Relaxed structures from a DFT study of an O vacancy near the interface of Al2O3 on 4H-SiC(0001)

They can include metastable forms and reference structures, such as a clean host or a free molecule. Learned potentials proposed many of the starting structures, and made any amorphous part.

A periodic cell (Al50C75H4O80Si75), relaxed in r2SCAN:
284
Lattice="11.0974 0 0 -0.4268 11.0892 0 0.2194 0.2714 24.2736" pbc="T T T"
C 8.185 0.814 0.116
C 10.356 3.123 0.218
C 7.34 3.773 0.193
C 4.312 4.472 0.176
C 6.496 6.7 0.18
C 8.703 8.956 0.239
C 5.596 9.666 0.221
C 0.061 0.146 0.317
C 5.193 1.553 0.33
C 3.463 7.593 0.262
C 0.448 8.243 0.253
C 2.6 10.536 0.297
C 2.233 2.381 0.381
C 1.311 5.301 0.361
C 9.476 6.019 0.405
Si 4.756 6.239 0.738
Si 6.496 0.29 0.815
Si 8.629 2.544 0.775
Si 5.634 3.302 0.845
Si 6.905 8.448 0.77
Si 0.48 1.884 0.901
Si 7.744 5.487 0.87
Si 1.736 7.075 0.852
Si 3.925 9.27 0.921
Si 0.895 9.95 0.885
Si 9.011 10.718 0.863
Si 3.505 1.113 0.994
Si 2.656 4.102 0.984
Si 10.725 4.786 1.039
Si 9.924 7.735 0.983
C 6.485 0.335 2.737
C 8.618 2.554 2.715
C 4.751 6.268 2.69
C 6.926 8.47 2.705
C 3.488 1.105 2.839
C 0.508 1.848 2.791
C 5.623 3.306 2.75
C 2.632 4.071 2.836
C 7.747 5.508 2.766
C 1.78 7.014 2.766
C 9.89 7.742 2.839
C 3.903 9.255 2.799
C 0.925 9.969 2.782
C 9.034 10.7 2.761
C 10.736 4.784 2.871
Si 1.772 0.599 3.424
Si 9.884 1.337 3.393
Si 6.91 2.063 3.364
Si 3.927 2.832 3.432
Si 9.012 4.271 3.416
Si 6.033 5.036 3.374
Si 3.066 5.802 3.407
Si 0.081 6.521 3.447
Si 8.172 7.238 3.401
Si 5.199 7.991 3.35
Si 2.204 8.737 3.415
Si 10.312 9.476 3.417
Si 7.328 10.194 3.378
Si 4.359 10.954 3.423
Si 0.927 3.554 3.458
C 1.773 0.588 5.313
C 9.883 1.331 5.295
C 6.897 2.062 5.276
C 3.915 2.814 5.317
C 0.926 3.544 5.334
C 9.02 4.277 5.308
C 6.034 5.03 5.28
C 3.06 5.777 5.305
C 0.074 6.505 5.329
C 8.171 7.239 5.298
C 5.192 7.981 5.269
C 2.2 8.721 5.311
C 10.312 9.469 5.308
C 7.323 10.191 5.283
C 4.341 10.943 5.311
Si 6.475 0.336 5.916
Si 3.483 1.082 5.928
Si 0.493 1.815 5.936
Si 8.594 2.553 5.923
Si 5.627 3.303 5.915
Si 2.635 4.047 5.936
Si 10.733 4.774 5.939
Si 7.742 5.516 5.919
Si 4.766 6.263 5.92
Si 1.779 6.997 5.944
Si 9.88 7.739 5.925
Si 6.891 8.47 5.918
Si 3.914 9.211 5.923
Si 0.922 9.949 5.935
Si 9.025 10.693 5.92
C 6.462 0.326 7.805
C 3.479 1.073 7.813
C 0.494 1.804 7.821
C 8.587 2.546 7.816
C 5.626 3.298 7.807
C 2.63 4.032 7.824
C 10.73 4.764 7.824
C 7.748 5.514 7.805
C 4.762 6.254 7.814
C 1.774 6.979 7.832
C 9.878 7.733 7.807
C 6.885 8.465 7.811
C 3.906 9.204 7.823
C 0.922 9.934 7.821
C 9.022 10.687 7.809
Si 8.156 0.815 8.441
Si 5.191 1.567 8.426
Si 2.205 2.303 8.444
Si 10.298 3.028 8.436
Si 4.342 4.525 8.438
Si 9.452 6.012 8.445
Si 8.59 8.957 8.441
Si 10.737 11.16 8.44
Si 7.327 3.803 8.452
Si 1.341 5.251 8.458
Si 6.472 6.736 8.455
Si 3.48 7.479 8.458
Si 0.486 8.206 8.454
Si 5.612 9.692 8.465
Si 2.624 10.439 8.455
C 8.131 0.799 10.343
C 5.185 1.57 10.302
C 10.282 3.004 10.318
C 4.339 4.511 10.336
C 9.464 6.017 10.321
C 6.474 6.724 10.343
C 8.582 8.955 10.323
C 10.738 11.138 10.329
C 2.208 2.299 10.353
C 7.333 3.813 10.371
C 1.334 5.224 10.367
C 3.467 7.468 10.362
C 0.489 8.185 10.352
C 5.598 9.681 10.38
C 2.619 10.442 10.365
Si 0.487 1.784 10.909
Si 8.567 2.519 10.897
Si 5.632 3.286 10.918
Si 2.634 4.02 10.937
Si 10.694 4.74 10.95
Si 9.009 10.67 10.911
Si 6.416 0.32 10.989
Si 3.493 1.083 10.957
Si 7.789 5.555 11.03
Si 4.773 6.241 10.952
Si 1.759 6.939 10.962
Si 9.863 7.736 10.963
Si 6.882 8.44 11.005
Si 3.889 9.19 10.971
Si 0.916 9.901 10.967
H 0.524 1.737 12.385
H 4.74 6.207 12.445
O 10.564 4.649 12.533
O 6.196 0.399 12.635
O 3.624 1.166 12.643
O 8.44 2.444 12.563
O 5.62 3.194 12.592
O 2.783 4.012 12.617
O 1.831 6.879 12.626
O 9.739 7.891 12.621
O 6.912 8.294 12.606
O 3.776 9.29 12.627
O 0.896 9.697 12.616
O 9.083 10.726 12.553
O 7.983 5.699 12.666
Al 4.045 2.902 13.532
Al 4.242 10.86 13.5
Al 9.327 4.051 13.64
Al 8.094 7.395 13.557
Al 6.887 2.293 13.727
Al 2 8.459 13.681
Al 10.125 9.416 13.689
Al 9.559 1.01 13.782
Al 2.542 5.382 13.923
O 10.317 2.583 14.145
O 10.436 11.07 14.478
O 7.953 0.985 14.618
O 5.112 1.903 14.629
O 7.705 3.715 14.58
O 8.671 8.873 14.631
O 2.698 10.071 14.65
O 3.931 4.35 14.708
O 2.826 7.032 14.743
O 0.449 8.746 14.765
O 1.251 4.483 14.92
Al 1.055 10.934 14.924
O 1.987 1.558 14.97
O 9.712 5.192 15.02
Al 0.696 2.724 15.069
O 7.589 6.781 15.241
O 5.091 10.504 15.204
Al 7.907 5.083 15.707
Al 6.677 11.169 15.814
Al 0.1 5.428 15.907
Al 3.764 9.565 16.122
Al 4.717 1.25 16.233
Al 8.088 8.347 16.22
Al 4.43 4.287 16.389
Al 2.793 7.086 16.503
O 10.921 2.28 16.637
O 0.882 6.836 16.599
Al 0.315 8.562 16.574
O 0.558 10.513 16.681
O 6.205 4.326 16.751
O 4.502 7.946 16.781
O 6.373 1.344 16.91
O 2.269 8.779 16.925
O 7.324 9.977 16.927
O 4.01 2.667 17.1
O 3.448 11.029 17.148
O 3.224 5.425 17.199
O 9.632 8.448 17.184
O 8.848 4.999 17.309
Al 0.277 0.854 17.519
O 0.326 4.569 17.498
Al 6.82 2.907 17.704
Al 10.009 3.487 17.735
O 7.253 7.41 17.707
O 8.502 2.563 18.091
Al 1.867 10.196 18.078
Al 5.579 7.732 18.165
Al 1.881 4.883 18.269
Al 8.617 6.434 18.309
O 1.804 0.916 18.43
Al 3.254 1.925 18.531
O 9.648 11.208 18.504
O 0.461 8.929 18.667
Al 7.02 10.257 18.715
O 5.468 9.411 18.891
Al 9.803 9.408 18.871
O 2.355 3.375 19.128
O 10.59 2.626 19.284
Al 9.125 1.436 19.433
O 6.14 3.439 19.36
O 9.97 6.949 19.351
O 4.606 1.149 19.489
O 1.566 6.048 19.521
O 5.211 6.449 19.462
O 7.349 0.76 19.557
O 8.165 9.256 19.594
O 2.655 9.872 19.593
O 8.008 5.593 19.746
Al 0.567 7.487 19.72
Al 4.244 10.443 19.686
Al 6.366 5.112 19.943
Al 0.994 2.827 20.155
Al 5.908 2.025 20.47
O 10.229 9.686 20.848
Al 9.352 6.212 20.913
Al 4.262 6.889 20.994
O 2.665 7.612 21.049
O 1.525 1.373 21.057
O 9.598 1.028 21.187
O 0.788 4.183 21.231
Al 1.75 5.866 21.425
Al 8.508 9.193 21.436
O 4.372 10.143 21.397
O 3.551 5.315 21.543
O 0.076 7.058 21.473
Al 10.792 11.304 21.527
O 4.474 2.509 21.632
O 8.294 7.391 21.711
O 7.245 2.309 21.769
O 6.478 5.091 21.775
O 5.627 7.761 21.751
Al 2.648 9.326 21.854
O 9.316 4.7 21.978
O 7.15 10.254 21.992
Al 2.979 1.472 22.151
Al 8.221 0.84 22.381
Al 7.701 3.925 22.503
Al 6.838 6.766 22.518
Al 4.048 4.013 22.64
Al 0.169 8.713 22.559
Al 5.488 9.454 22.572
Al 10.938 4.226 22.732
O 9.428 9.232 23.086
O 2.785 11.082 23.084
O 0.331 0.554 23.174
O 2.624 2.886 23.176
O 1.22 5.429 23.189
O 3.745 8.488 23.186
H 5.384 1.787 23.512
H 9.75 6.351 23.59

A periodic cell (Al50C75H4O80Si75, charge +1, net moment 1 μB), relaxed in r2SCAN:
284
Lattice="11.0974 0 0 -0.4268 11.0892 0 0.2194 0.2714 24.2736" pbc="T T T"
C 8.183 0.824 0.113
C 10.352 3.133 0.2
C 7.334 3.784 0.192
C 4.305 4.482 0.169
C 6.496 6.713 0.175
C 0.445 8.275 0.205
C 5.601 9.68 0.225
C 0.054 0.142 0.331
C 5.19 1.561 0.319
C 1.305 5.322 0.349
C 3.467 7.608 0.258
C 8.673 8.951 0.285
C 2.586 10.54 0.268
C 2.224 2.393 0.373
C 9.474 6.031 0.397
Si 4.756 6.247 0.736
Si 6.494 0.303 0.821
Si 8.625 2.557 0.773
Si 5.627 3.312 0.843
Si 1.734 7.093 0.833
Si 6.891 8.453 0.803
Si 0.473 1.894 0.889
Si 7.741 5.498 0.871
Si 3.925 9.283 0.913
Si 0.891 9.964 0.9
Si 8.999 10.723 0.877
Si 3.5 1.124 0.974
Si 2.649 4.115 0.977
Si 10.723 4.798 1.034
Si 9.918 7.745 0.99
C 6.481 0.345 2.736
C 8.615 2.563 2.709
C 5.618 3.315 2.743
C 4.747 6.277 2.683
C 1.775 7.028 2.748
C 6.915 8.476 2.72
C 3.482 1.108 2.82
C 0.501 1.851 2.777
C 2.625 4.079 2.826
C 7.744 5.517 2.762
C 9.895 7.748 2.838
C 3.899 9.267 2.79
C 0.925 9.972 2.782
C 9.026 10.707 2.766
C 10.732 4.791 2.863
Si 1.768 0.606 3.418
Si 9.878 1.345 3.393
Si 6.906 2.073 3.363
Si 3.922 2.839 3.422
Si 9.008 4.279 3.414
Si 6.029 5.045 3.372
Si 3.06 5.811 3.398
Si 0.082 6.526 3.446
Si 8.17 7.245 3.404
Si 5.191 7.998 3.355
Si 2.203 8.744 3.415
Si 10.309 9.484 3.421
Si 7.321 10.202 3.386
Si 4.354 10.963 3.42
Si 0.922 3.559 3.45
C 1.77 0.596 5.304
C 9.879 1.34 5.291
C 6.894 2.071 5.272
C 3.911 2.821 5.307
C 0.922 3.551 5.325
C 9.018 4.285 5.303
C 6.031 5.039 5.275
C 3.055 5.785 5.296
C 0.074 6.512 5.325
C 8.17 7.247 5.297
C 5.186 7.989 5.268
C 2.199 8.728 5.307
C 10.309 9.476 5.306
C 7.318 10.199 5.284
C 4.337 10.951 5.305
Si 6.47 0.345 5.915
Si 3.48 1.09 5.923
Si 0.49 1.823 5.931
Si 8.591 2.562 5.921
Si 5.623 3.311 5.911
Si 2.631 4.054 5.929
Si 10.731 4.781 5.935
Si 7.739 5.523 5.917
Si 4.761 6.271 5.918
Si 1.778 7.005 5.943
Si 9.879 7.746 5.925
Si 6.887 8.478 5.918
Si 3.911 9.22 5.922
Si 0.92 9.957 5.931
Si 9.022 10.701 5.919
C 6.459 0.333 7.803
C 3.476 1.081 7.807
C 0.492 1.812 7.813
C 8.584 2.554 7.812
C 5.622 3.306 7.802
C 2.628 4.041 7.816
C 10.728 4.771 7.819
C 7.746 5.521 7.803
C 4.759 6.261 7.811
C 1.773 6.988 7.83
C 9.877 7.741 7.805
C 6.881 8.473 7.811
C 3.904 9.213 7.821
C 0.921 9.942 7.816
C 9.019 10.694 7.806
Si 8.153 0.823 8.437
Si 5.188 1.575 8.422
Si 2.202 2.312 8.437
Si 10.296 3.036 8.43
Si 7.323 3.81 8.449
Si 4.339 4.533 8.434
Si 9.45 6.019 8.441
Si 8.588 8.965 8.438
Si 2.623 10.448 8.45
Si 10.735 11.169 8.434
Si 1.339 5.259 8.454
Si 6.469 6.743 8.453
Si 3.479 7.488 8.457
Si 0.485 8.214 8.451
Si 5.608 9.701 8.465
C 8.13 0.805 10.339
C 5.183 1.578 10.3
C 2.205 2.308 10.345
C 10.281 3.011 10.312
C 4.337 4.518 10.334
C 9.462 6.024 10.318
C 6.472 6.731 10.341
C 8.581 8.962 10.32
C 10.737 11.147 10.322
C 7.331 3.818 10.37
C 1.332 5.233 10.363
C 3.467 7.479 10.362
C 0.49 8.195 10.351
C 5.594 9.691 10.387
C 2.618 10.451 10.358
Si 3.488 1.091 10.946
Si 0.485 1.792 10.902
Si 8.568 2.524 10.889
Si 5.628 3.293 10.916
Si 2.631 4.028 10.93
Si 10.693 4.747 10.945
Si 4.771 6.248 10.95
Si 9.01 10.677 10.903
Si 6.416 0.332 10.986
Si 7.787 5.561 11.026
Si 1.76 6.947 10.957
Si 9.864 7.742 10.955
Si 6.88 8.447 11.002
Si 3.885 9.203 10.974
Si 0.916 9.916 10.958
H 0.523 1.744 12.379
H 4.737 6.212 12.444
O 10.563 4.649 12.529
O 9.093 10.731 12.548
O 6.203 0.428 12.641
O 3.611 1.175 12.632
O 8.446 2.439 12.557
O 5.614 3.19 12.593
O 2.779 4.018 12.611
O 1.844 6.89 12.624
O 9.744 7.896 12.616
O 6.909 8.3 12.604
O 3.756 9.313 12.639
O 0.906 9.728 12.61
O 7.983 5.703 12.665
Al 4.036 2.899 13.522
Al 8.095 7.396 13.541
Al 4.242 10.905 13.52
Al 9.321 4.043 13.625
Al 2.05 8.487 13.647
Al 6.884 2.263 13.697
Al 10.123 9.427 13.667
Al 9.558 1.011 13.78
Al 2.549 5.396 13.907
O 10.314 2.584 14.147
O 10.421 11.067 14.496
O 7.954 0.979 14.621
O 5.07 1.851 14.617
O 7.692 3.7 14.563
O 8.669 8.873 14.614
O 3.927 4.345 14.701
O 2.845 7.049 14.741
O 0.482 8.78 14.737
O 2.715 10.09 14.68
O 1.255 4.491 14.914
Al 1.049 10.92 14.907
O 1.975 1.545 14.981
Al 0.703 2.732 15.05
O 9.703 5.19 15.011
O 7.584 6.784 15.241
O 5.101 10.502 15.24
Al 7.892 5.072 15.671
Al 6.689 11.173 15.832
Al 0.097 5.431 15.886
Al 3.769 9.561 16.14
Al 4.713 1.223 16.243
Al 8.089 8.341 16.192
Al 4.415 4.279 16.379
Al 2.801 7.083 16.498
Al 0.353 8.571 16.514
O 10.942 2.308 16.636
O 0.881 6.845 16.574
O 6.185 4.33 16.744
O 0.575 10.509 16.698
O 4.505 7.948 16.794
O 6.368 1.349 16.914
O 2.266 8.769 16.974
O 7.352 9.983 16.953
O 4 2.655 17.093
O 9.666 8.484 17.109
O 3.218 5.425 17.194
O 3.474 10.995 17.216
O 8.81 4.96 17.28
Al 0.318 0.882 17.495
O 0.304 4.604 17.505
Al 6.811 2.917 17.69
Al 10.001 3.494 17.717
O 7.274 7.429 17.724
O 8.493 2.56 18.076
Al 1.865 10.192 18.13
Al 5.584 7.727 18.168
Al 1.869 4.911 18.263
Al 8.562 6.353 18.299
O 1.817 0.921 18.449
Al 3.251 1.951 18.538
O 9.678 11.253 18.489
O 0.419 8.957 18.727
Al 9.784 9.454 18.656
Al 7.035 10.253 18.74
O 5.488 9.398 18.917
O 2.341 3.399 19.123
O 10.571 2.657 19.287
O 9.942 6.85 19.301
Al 9.111 1.463 19.412
O 6.114 3.43 19.351
O 4.594 1.16 19.498
O 1.588 6.101 19.512
O 5.198 6.452 19.463
O 7.35 0.758 19.558
O 8.283 9.322 19.603
O 7.963 5.541 19.738
Al 0.481 7.455 19.669
O 2.637 9.906 19.696
Al 4.256 10.461 19.671
Al 6.318 5.093 19.952
Al 0.974 2.881 20.149
Al 5.892 2.031 20.473
Al 9.302 6.178 20.877
Al 4.268 6.89 21.003
O 1.477 1.424 21.076
O 2.684 7.642 21.113
O 10.358 9.722 21.083
O 9.56 1.078 21.183
O 0.762 4.243 21.212
Al 1.747 5.918 21.425
O 0.064 7.118 21.444
Al 8.543 9.205 21.448
O 4.445 10.172 21.391
Al 11.152 0.341 21.538
O 3.54 5.324 21.531
O 4.454 2.518 21.627
O 8.279 7.394 21.65
O 5.631 7.772 21.748
O 7.215 2.317 21.773
O 6.453 5.098 21.78
Al 2.792 9.347 21.842
O 9.293 4.709 21.972
O 7.176 10.262 21.976
Al 2.967 1.489 22.135
Al 8.189 0.859 22.388
Al 7.679 3.932 22.509
Al 6.841 6.775 22.514
Al 4.034 4.027 22.638
Al 0.012 8.724 22.561
Al 5.544 9.466 22.578
Al 10.925 4.267 22.725
O 2.718 11.035 23.015
O 9.339 9.146 23.14
O 0.344 0.365 23.184
O 2.607 2.892 23.165
O 1.208 5.464 23.176
O 3.777 8.528 23.194
H 5.393 1.796 23.5
H 9.74 6.363 23.581

A periodic cell (Al50C75H4O80Si75), relaxed in r2SCAN:
284
Lattice="11.0974 0 0 -0.4268 11.0892 0 0.2194 0.2714 24.2736" pbc="T T T"
C 8.169 0.819 0.123
C 10.341 3.128 0.212
C 7.325 3.78 0.195
C 4.293 4.477 0.178
C 6.481 6.701 0.199
C 0.445 8.26 0.222
C 5.575 9.67 0.23
C 0.052 0.143 0.318
C 5.177 1.558 0.336
C 3.457 7.591 0.337
C 8.672 8.959 0.27
C 2.217 2.383 0.39
C 1.302 5.299 0.373
C 9.467 6.024 0.413
C 2.59 10.539 0.353
Si 6.482 0.296 0.824
Si 8.615 2.553 0.776
Si 5.62 3.31 0.846
Si 4.749 6.234 0.769
Si 6.885 8.447 0.793
Si 0.463 1.889 0.898
Si 7.734 5.491 0.881
Si 1.715 7.074 0.87
Si 0.874 9.952 0.91
Si 8.995 10.722 0.869
Si 3.496 1.127 1.016
Si 2.643 4.106 0.997
Si 10.714 4.788 1.046
Si 9.915 7.743 0.981
Si 3.924 9.273 0.972
C 6.472 0.339 2.744
C 8.607 2.559 2.718
C 4.742 6.266 2.712
C 6.91 8.473 2.721
C 0.496 1.849 2.791
C 5.611 3.311 2.755
C 2.622 4.072 2.848
C 7.737 5.51 2.776
C 1.762 7.016 2.78
C 9.884 7.746 2.841
C 3.895 9.259 2.832
C 0.914 9.968 2.798
C 9.024 10.707 2.767
C 3.478 1.11 2.855
C 10.724 4.785 2.878
Si 1.76 0.603 3.432
Si 9.872 1.342 3.398
Si 6.9 2.068 3.369
Si 3.919 2.838 3.445
Si 9.001 4.273 3.423
Si 6.025 5.036 3.388
Si 3.053 5.802 3.419
Si 8.164 7.24 3.406
Si 5.19 7.989 3.373
Si 2.191 8.737 3.433
Si 10.299 9.478 3.426
Si 7.318 10.198 3.386
Si 4.35 10.961 3.442
Si 0.916 3.555 3.464
Si 0.067 6.521 3.458
C 1.763 0.591 5.319
C 9.872 1.335 5.3
C 6.888 2.066 5.281
C 3.907 2.818 5.327
C 0.916 3.546 5.34
C 9.011 4.279 5.315
C 6.026 5.032 5.29
C 3.049 5.779 5.314
C 0.063 6.507 5.337
C 8.162 7.241 5.303
C 5.182 7.981 5.283
C 2.19 8.722 5.322
C 10.3 9.471 5.314
C 7.313 10.194 5.288
C 4.332 10.947 5.323
Si 6.466 0.34 5.923
Si 3.473 1.086 5.936
Si 0.482 1.818 5.941
Si 8.584 2.557 5.93
Si 5.619 3.306 5.925
Si 2.625 4.049 5.945
Si 10.723 4.776 5.946
Si 7.733 5.518 5.928
Si 4.756 6.263 5.931
Si 9.869 7.741 5.933
Si 6.883 8.472 5.925
Si 3.904 9.213 5.932
Si 0.91 9.952 5.941
Si 9.015 10.697 5.925
Si 1.768 6.998 5.953
C 6.455 0.329 7.808
C 3.47 1.077 7.816
C 0.485 1.807 7.824
C 8.578 2.55 7.821
C 5.617 3.301 7.814
C 2.621 4.035 7.831
C 10.721 4.766 7.829
C 7.74 5.516 7.813
C 4.754 6.253 7.821
C 1.764 6.98 7.837
C 9.868 7.735 7.811
C 6.877 8.467 7.814
C 3.898 9.206 7.826
C 0.913 9.937 7.823
C 9.013 10.69 7.811
Si 8.148 0.819 8.444
Si 5.183 1.57 8.429
Si 2.195 2.305 8.449
Si 10.289 3.032 8.44
Si 4.333 4.526 8.448
Si 8.582 8.96 8.444
Si 10.728 11.164 8.442
Si 7.317 3.806 8.464
Si 1.331 5.252 8.465
Si 9.443 6.014 8.452
Si 6.463 6.739 8.461
Si 3.471 7.479 8.461
Si 0.477 8.209 8.456
Si 5.605 9.695 8.466
Si 2.616 10.441 8.454
C 8.126 0.804 10.341
C 5.178 1.573 10.301
C 10.274 3.008 10.319
C 4.331 4.511 10.347
C 9.456 6.019 10.327
C 6.464 6.727 10.347
C 0.481 8.19 10.349
C 8.574 8.957 10.322
C 10.73 11.142 10.328
C 2.199 2.3 10.357
C 7.323 3.814 10.385
C 1.325 5.224 10.372
C 3.458 7.468 10.359
C 5.593 9.685 10.376
C 2.613 10.443 10.355
Si 3.487 1.079 10.948
Si 0.477 1.786 10.91
Si 8.563 2.522 10.902
Si 5.62 3.284 10.936
Si 2.624 4.021 10.944
Si 9.001 10.672 10.91
Si 6.413 0.325 10.982
Si 10.685 4.742 10.958
Si 7.78 5.56 11.04
Si 4.763 6.243 10.957
Si 1.748 6.943 10.959
Si 9.856 7.739 10.961
Si 6.875 8.444 11.007
Si 3.885 9.19 10.96
Si 0.912 9.907 10.956
H 0.503 1.744 12.387
H 4.729 6.213 12.449
O 10.553 4.639 12.541
O 9.071 10.726 12.549
O 6.207 0.413 12.627
O 3.62 1.15 12.626
O 8.452 2.44 12.569
O 5.598 3.176 12.61
O 2.77 4.004 12.625
O 1.81 6.888 12.617
O 9.736 7.896 12.616
O 6.904 8.303 12.607
O 3.783 9.282 12.611
O 0.906 9.718 12.602
O 7.972 5.714 12.672
Al 4.261 10.856 13.495
Al 4.002 2.852 13.55
Al 8.088 7.406 13.559
Al 6.886 2.278 13.721
Al 9.331 4.038 13.66
Al 2.009 8.463 13.65
Al 10.132 9.415 13.682
Al 9.561 1.012 13.777
Al 2.549 5.359 13.931
O 10.314 2.58 14.186
O 10.461 11.081 14.438
O 7.957 0.982 14.617
O 5.087 1.836 14.625
O 7.699 3.712 14.581
O 8.673 8.883 14.622
O 2.723 10.101 14.6
O 3.921 4.308 14.726
O 2.885 7.017 14.697
O 0.457 8.723 14.721
Al 1.089 10.984 14.847
O 2.028 1.609 14.888
O 1.25 4.485 14.945
O 9.716 5.179 15.041
Al 0.708 2.73 15.087
O 5.162 10.406 15.139
O 7.604 6.784 15.246
Al 7.912 5.082 15.713
Al 6.687 11.134 15.796
Al 0.099 5.428 15.931
Al 3.825 9.53 16.037
Al 8.133 8.344 16.223
Al 4.716 1.277 16.255
Al 4.424 4.288 16.407
Al 2.821 7.074 16.449
Al 0.347 8.554 16.524
O 0.933 6.825 16.56
O 0.604 10.567 16.599
O 10.999 2.282 16.686
O 6.2 4.31 16.755
O 4.519 7.937 16.801
O 2.282 8.777 16.776
O 6.376 1.326 16.896
O 7.356 9.969 16.927
O 4.009 2.669 17.14
O 9.7 8.449 17.125
O 3.49 10.996 17.062
O 3.232 5.436 17.201
O 8.832 4.978 17.323
Al 0.274 0.808 17.562
O 0.301 4.624 17.567
Al 6.841 2.889 17.693
O 7.284 7.406 17.721
Al 10.019 3.481 17.754
Al 1.939 10.26 17.86
O 8.52 2.526 18.066
Al 5.616 7.734 18.174
Al 1.859 5.018 18.305
O 1.873 0.877 18.434
Al 8.599 6.391 18.36
Al 3.237 1.99 18.588
O 0.563 9.01 18.62
O 9.676 11.169 18.56
Al 7.104 10.264 18.714
Al 9.877 9.036 18.948
O 5.555 9.401 18.919
O 2.319 3.444 19.14
O 2.834 9.521 19.234
O 10.575 2.627 19.312
Al 9.144 1.4 19.42
O 6.128 3.412 19.35
O 9.796 7.192 19.372
O 4.551 1.075 19.51
O 1.7 6.318 19.485
O 5.245 6.442 19.483
O 7.336 0.771 19.56
Al 1.713 8.153 19.689
O 8.216 9.308 19.653
Al 4.274 10.363 19.675
O 8.056 5.511 19.785
Al 6.4 5.084 19.948
Al 0.966 2.886 20.169
Al 5.907 1.996 20.456
Al 9.441 6.326 20.924
Al 4.309 6.852 21.025
O 10.292 9.648 20.996
O 1.498 1.414 21.057
O 2.769 7.726 21.09
O 9.569 1.024 21.209
O 0.725 4.281 21.182
Al 1.613 5.94 21.399
O 4.291 10.111 21.401
Al 11.178 0.252 21.523
Al 8.486 9.213 21.463
O 4.438 2.515 21.609
O 3.474 5.356 21.553
O 0.017 6.991 21.609
O 8.273 7.412 21.731
O 7.216 2.321 21.779
O 6.438 5.103 21.783
O 5.623 7.777 21.786
O 9.29 4.743 22.001
O 7.105 10.281 21.994
Al 2.96 1.474 22.154
Al 2.662 9.386 22.156
Al 8.187 0.862 22.392
Al 7.694 3.95 22.497
Al 6.844 6.769 22.535
Al 0.07 8.668 22.482
Al 4.001 4.039 22.629
Al 5.496 9.471 22.568
Al 10.9 4.287 22.732
O 9.362 9.244 23.127
O 2.786 11.071 23.12
O 0.4 0.481 23.171
O 2.613 2.876 23.184
O 1.242 5.387 23.207
O 3.734 8.433 23.253
H 5.364 1.799 23.516
H 9.739 6.355 23.599
